Relaxed surfaces of Mn5GeSi2 (Cmcm)

Miller indices refer to the conventional cell with roughly a = 12.1 Å, b = 7.0 Å, c = 4.9 Å. A slab's termination, or an adsorbate's site, needn't be the most stable one. Unless it was free, the lattice is the bulk crystal's, which may come from another functional.

A (001) slab (12 Ge, 60 Mn and 24 Si atoms, net moment 186.4 μB), relaxed in r2SCAN:
96
Lattice="7.015 0 0 0 12.2062 0 0 0 28.9112" pbc="T T F"
Mn 6.998 8.237 6.969
Mn 3.49 10.073 6.969
Ge 4.273 0.03 7.999
Ge 0.766 6.073 7.999
Si 4.89 8.5 8.276
Si 1.383 9.81 8.276
Si 1.405 2.411 8.431
Si 4.912 3.692 8.431
Mn 1.699 0.009 8.473
Mn 6.176 1.546 8.537
Mn 2.669 4.557 8.537
Mn 5.206 6.094 8.473
Mn 2.618 7.67 8.534
Mn 6.125 10.639 8.534
Mn 3.543 2.004 9.412
Mn 0.035 4.099 9.412
Mn 0.011 8.162 9.57
Mn 3.518 10.147 9.57
Ge 2.782 0 10.805
Mn 5.338 0.006 10.78
Si 5.596 2.455 10.807
Si 2.088 3.648 10.807
Mn 1.831 6.097 10.78
Ge 6.29 6.103 10.805
Mn 4.346 7.632 10.832
Mn 0.839 10.678 10.832
Mn 0.823 1.522 10.895
Mn 4.331 4.581 10.895
Si 2.096 8.537 10.858
Si 5.603 9.772 10.858
Mn 3.504 2.077 11.968
Mn 7.011 4.026 11.968
Mn 7.012 8.176 12.043
Mn 3.505 10.133 12.043
Ge 4.244 0 13.232
Mn 6.181 1.519 13.232
Si 1.413 2.437 13.23
Si 4.92 3.666 13.23
Mn 2.674 4.584 13.232
Ge 0.736 6.103 13.232
Mn 5.158 6.106 13.237
Mn 2.676 7.624 13.248
Mn 6.184 10.686 13.248
Mn 1.651 12.203 13.237
Si 4.918 8.542 13.257
Si 1.41 9.767 13.257
Mn 3.509 2.071 14.417
Mn 0.001 4.033 14.417
Mn 7.014 8.174 14.494
Mn 3.506 10.136 14.494
Ge 2.772 0 15.679
Mn 5.364 0.003 15.675
Mn 0.831 1.521 15.663
Si 5.605 2.439 15.654
Si 2.097 3.664 15.654
Mn 4.339 4.583 15.663
Mn 1.857 6.1 15.675
Ge 6.279 6.103 15.679
Mn 4.341 7.622 15.679
Si 2.095 8.54 15.682
Si 5.602 9.769 15.682
Mn 0.834 10.687 15.679
Mn 3.51 2.073 16.868
Mn 0.003 4.03 16.868
Mn 0.004 8.18 16.943
Mn 3.511 10.129 16.943
Mn 2.684 7.625 18.016
Mn 6.192 10.684 18.016
Ge 4.233 0 18.106
Mn 6.176 1.528 18.079
Si 1.412 2.434 18.053
Si 4.919 3.669 18.053
Mn 2.669 4.575 18.079
Ge 0.725 6.103 18.106
Mn 5.184 6.11 18.131
Si 4.927 8.558 18.104
Si 1.419 9.751 18.104
Mn 1.677 12.2 18.131
Mn 3.497 2.059 19.341
Mn 7.004 4.044 19.341
Mn 6.98 8.107 19.499
Mn 3.472 10.202 19.499
Mn 0.89 1.567 20.377
Mn 4.397 4.536 20.377
Mn 1.809 6.112 20.439
Mn 4.346 7.649 20.374
Mn 0.839 10.66 20.374
Mn 5.316 12.197 20.439
Si 2.103 8.514 20.48
Si 5.61 9.795 20.48
Si 5.632 2.397 20.636
Si 2.125 3.707 20.636
Ge 6.249 6.133 20.912
Ge 2.742 12.176 20.912
Mn 3.525 2.133 21.943
Mn 0.017 3.97 21.943

A (001) slab (6 Ge, 30 Mn and 12 Si atoms, net moment 92.3 μB), relaxed in r2SCAN with the first 16 atoms held:
48
Lattice="7.015 0 0 -3.5075 6.1031 0 0 0 27.692" pbc="T T F"
Ge 2.77 0 12.017
Mn 5.368 0 12.017
Mn 0.832 1.525 12.017
Si 5.604 2.436 12.017
Si 2.096 3.667 12.017
Mn 4.34 4.578 12.017
Mn 3.508 2.072 13.236
Mn 0 4.031 13.236
Mn 1.647 0 14.456
Ge 4.245 0 14.456
Mn -0.832 1.525 14.456
Si 1.411 2.436 14.456
Si -2.096 3.667 14.456
Mn 2.675 4.578 14.456
Mn 3.508 2.072 15.675
Mn 0 4.031 15.675
Ge 2.742 0 6.96
Si 5.617 2.412 7.222
Si 2.11 3.691 7.222
Mn 5.324 0 7.276
Mn 0.846 1.54 7.335
Mn 4.354 4.563 7.335
Mn 3.487 2.026 8.228
Mn -0.021 4.077 8.228
Mn 1.662 0 9.607
Ge 4.228 0 9.601
Si 1.419 2.453 9.611
Si -2.089 3.65 9.611
Mn -0.825 1.516 9.681
Mn 2.682 4.587 9.681
Mn 3.509 2.074 10.77
Mn 0.001 4.029 10.77
Ge 2.782 0 16.888
Mn 5.332 0 16.941
Mn 0.839 1.533 16.877
Si 5.604 2.439 16.866
Si 2.096 3.664 16.866
Mn 4.346 4.57 16.877
Mn 3.518 2.039 18.153
Mn 0.01 4.064 18.153
Mn 1.723 0 19.229
Mn -0.882 1.578 19.165
Mn 2.625 4.526 19.165
Si 1.382 2.397 19.414
Si -2.125 3.706 19.414
Ge 4.295 0 19.795
Mn 3.465 2.19 20.733
Mn -0.042 3.913 20.733

A (100) slab (4 Ge, 20 Mn and 8 Si atoms, net moment 62.7 μB), relaxed in r2SCAN with the first 12 atoms held:
32
Lattice="4.8771 0 0 0 7.015 0 0 0 24.9609" pbc="T T F"
Mn 3.658 2.675 10.193
Mn 1.219 4.34 10.193
Ge 3.658 0.737 11.718
Mn 1.219 1.86 11.718
Mn 3.658 5.155 11.718
Ge 1.219 6.278 11.718
Mn 3.658 2.675 13.243
Mn 1.219 4.34 13.243
Mn 0 0 13.79
Mn 2.439 0 13.79
Si 1.219 2.096 14.154
Si 3.658 4.919 14.154
Mn 1.219 0.899 7.168
Mn 3.658 6.116 7.168
Mn 0 3.508 7.685
Mn 2.439 3.508 7.685
Si 3.658 1.401 7.909
Si 1.219 5.614 7.909
Si 1.219 2.108 9.306
Si 3.658 4.907 9.306
Mn 0 0 9.626
Mn 2.439 0 9.626
Si 3.658 1.388 15.383
Si 1.219 5.627 15.383
Mn 0 3.508 15.783
Mn 2.439 3.508 15.783
Mn 1.219 0.876 16.303
Mn 3.658 6.139 16.303
Mn 3.658 1.639 17.788
Mn 1.219 5.376 17.788
Ge 1.219 2.724 17.98
Ge 3.658 4.291 17.98

A (110) slab (4 Ge, 20 Mn and 8 Si atoms, net moment 62.1 μB), relaxed in r2SCAN:
32
Lattice="4.8771 0 0 0 7.0392 0 0 0 25.2363" pbc="T T F"
Ge 1.219 4.986 6.992
Si 3.658 2.07 7.094
Mn 0.005 0.039 7.582
Mn 2.434 0.039 7.582
Mn 1.219 2.645 7.957
Mn 3.658 4.367 8.018
Si 1.219 0.764 9.57
Mn 3.658 1.813 9.556
Mn 1.219 5.264 9.593
Si 3.658 6.325 9.554
Mn 1.219 2.727 11.007
Mn 3.658 4.451 11.068
Mn 2.439 7.034 11.577
Mn 4.877 7.034 11.577
Ge 3.658 2.168 11.982
Si 1.219 4.949 12.001
Si 3.658 5.682 13.235
Ge 1.219 1.425 13.254
Mn 0.001 3.597 13.66
Mn 2.438 3.597 13.66
Mn 3.658 0.865 14.23
Mn 1.219 6.181 14.169
Mn 3.658 5.367 15.644
Mn 1.219 1.779 15.681
Si 3.658 2.828 15.666
Si 1.219 4.306 15.682
Mn 1.219 6.264 17.218
Mn 3.658 0.947 17.279
Mn 2.443 3.553 17.654
Mn 4.872 3.553 17.654
Si 1.219 1.522 18.142
Ge 3.658 5.645 18.244

A (111) slab (6 Ge, 30 Mn and 12 Si atoms, net moment 93.4 μB), relaxed in r2SCAN:
48
Lattice="7.0392 0 0 -3.4955 7.796 0 0 0 25.5789" pbc="T T F"
Mn -0.692 6.517 7.452
Mn 3.439 7.639 7.612
Si 5.718 2.001 7.762
Si 4.24 5.38 7.993
Ge 2.075 1.011 8.23
Mn 3.613 2.972 8.167
Mn 1.746 5.541 8.187
Mn 4.407 0.298 9.07
Mn -0.96 4.193 9.074
Ge 1.354 3.43 9.373
Mn -0.014 1.36 9.642
Mn -1.728 6.916 10.022
Si 2.824 6.89 9.995
Mn 3.535 4.513 10.21
Si 4.892 2.464 10.306
Mn 2.648 1.719 10.912
Mn 0.804 5.778 10.867
Mn -0.05 2.932 11.489
Si -1.428 4.984 11.474
Mn 5.224 0.625 11.841
Si 0.678 0.612 11.866
Ge 2.111 3.986 12.193
Mn 3.54 6.053 12.158
Mn 4.392 3.268 12.811
Mn -0.897 7.242 12.768
Mn -0.044 4.457 13.421
Ge 1.384 6.524 13.386
Si -0.726 2.102 13.713
Mn 1.767 2.089 13.738
Si -2.116 5.526 14.105
Mn 3.546 7.579 14.09
Mn 4.343 0.995 14.667
Mn 2.691 4.732 14.712
Si 2.099 0.251 15.273
Mn -0.04 5.997 15.368
Si 0.672 3.62 15.584
Mn 5.224 3.594 15.557
Mn -0.034 1.354 15.937
Ge 2.141 7.08 16.206
Mn 2.584 2.416 16.509
Mn -2.583 6.317 16.505
Ge 4.916 1.703 17.348
Mn 1.75 4.97 17.392
Mn -0.118 7.538 17.412
Si -0.744 5.13 17.586
Si 1.273 0.713 17.817
Mn 0.057 2.871 17.967
Mn 4.187 3.993 18.126

A (100) slab (8 Ge, 40 Mn and 16 Si atoms, net moment 125.6 μB), relaxed in r2SCAN:
64
Lattice="4.8771 0 0 0 14.0301 0 0 0 26.4862" pbc="T T F"
Ge 1.219 9.689 6.941
Ge 3.658 11.356 6.941
Mn 3.658 8.828 7.2
Mn 1.219 12.217 7.2
Mn 1.219 0.825 8.678
Mn 3.658 6.19 8.678
Mn 1.219 7.948 8.699
Mn 3.658 13.097 8.699
Mn 0 3.508 9.164
Mn 2.439 3.508 9.164
Mn 0 10.523 9.198
Mn 2.439 10.523 9.198
Si 3.658 1.385 9.408
Si 1.219 5.63 9.408
Si 3.658 8.435 9.59
Si 1.219 12.61 9.59
Si 1.219 2.112 10.803
Si 3.658 4.903 10.803
Si 1.219 9.131 10.826
Si 3.658 11.914 10.826
Mn 2.446 0.015 11.156
Mn 4.87 0.015 11.156
Mn 0.007 7 11.156
Mn 2.431 7 11.156
Mn 3.658 2.651 11.663
Mn 1.219 4.364 11.663
Mn 3.658 9.683 11.753
Mn 1.219 11.362 11.753
Ge 3.658 0.77 13.243
Mn 1.219 1.917 13.243
Mn 3.658 5.098 13.243
Ge 1.219 6.245 13.243
Ge 3.658 7.717 13.243
Mn 1.219 8.84 13.243
Mn 3.658 12.205 13.243
Ge 1.219 13.328 13.243
Mn 3.658 9.683 14.733
Mn 1.219 11.362 14.733
Mn 3.658 2.651 14.823
Mn 1.219 4.364 14.823
Mn 2.446 0.015 15.33
Mn 4.87 0.015 15.33
Mn 0.007 7 15.33
Mn 2.431 7 15.33
Si 1.219 2.112 15.683
Si 3.658 4.903 15.683
Si 1.219 9.131 15.66
Si 3.658 11.914 15.66
Si 3.658 8.435 16.896
Si 1.219 12.61 16.896
Si 3.658 1.385 17.078
Si 1.219 5.63 17.078
Mn 0 3.508 17.322
Mn 2.439 3.508 17.322
Mn 0 10.523 17.288
Mn 2.439 10.523 17.288
Mn 1.219 0.825 17.808
Mn 3.658 6.19 17.808
Mn 1.219 7.948 17.787
Mn 3.658 13.097 17.787
Mn 3.658 8.828 19.286
Mn 1.219 12.217 19.286
Ge 1.219 9.689 19.545
Ge 3.658 11.356 19.545
